Relaxed crystal structures

AgSbS2 (C2/c), relaxed in r2SCAN:
{"group": "C2/c", "cell": {"a": 8.022, "b": 8.111, "c": 6.761, "beta": 125.47}, "sites": [["Ag", "4e", 0, 0.6191, 0.25], ["Sb", "4e", 0, 0.1112, 0.25], ["S", "8f", 0.2701, 0.4086, 0.2471]]}

AgSbS2 (P21/c), relaxed in r2SCAN:
{"group": "P2_1/c", "cell": {"a": 7.088, "b": 8.372, "c": 6.775, "beta": 111.09}, "sites": [["Ag", "4e", 0.2069, 0.1334, 0.461], ["Sb", "4e", 0.2765, 0.6478, 0.5127], ["S", "4e", 0.0592, 0.6369, 0.8021], ["S", "4e", 0.4803, 0.1894, 0.2095]]}

AgSbS2 (P4122), relaxed in r2SCAN:
{"group": "P4_122", "cell": {"a": 5.721, "c": 10.934}, "sites": [["Ag", "4c", 0.7165, 0.7165, 0.375], ["Sb", "4c", 0.2314, 0.2314, 0.375], ["S", "8d", 0.8018, 0.2552, 0.3717]]}

AgSbS2 (P4122), relaxed in PBEsol:
{"group": "P4_122", "cell": {"a": 5.532, "c": 10.881}, "sites": [["Ag", "4c", 0.7227, 0.7227, 0.375], ["Sb", "4c", 0.239, 0.239, 0.375], ["S", "8d", 0.7871, 0.2526, 0.3719]]}

AgSbS2 (Pnma), relaxed in r2SCAN:
{"group": "Pnma", "cell": {"a": 7.741, "b": 3.854, "c": 12.171}, "sites": [["Ag", "4c", 0.1042, 0.25, 0.0785], ["Sb", "4c", 0.4567, 0.25, 0.8485], ["S", "4c", 0.1955, 0.25, 0.516], ["S", "4c", 0.4028, 0.25, 0.2633]]}
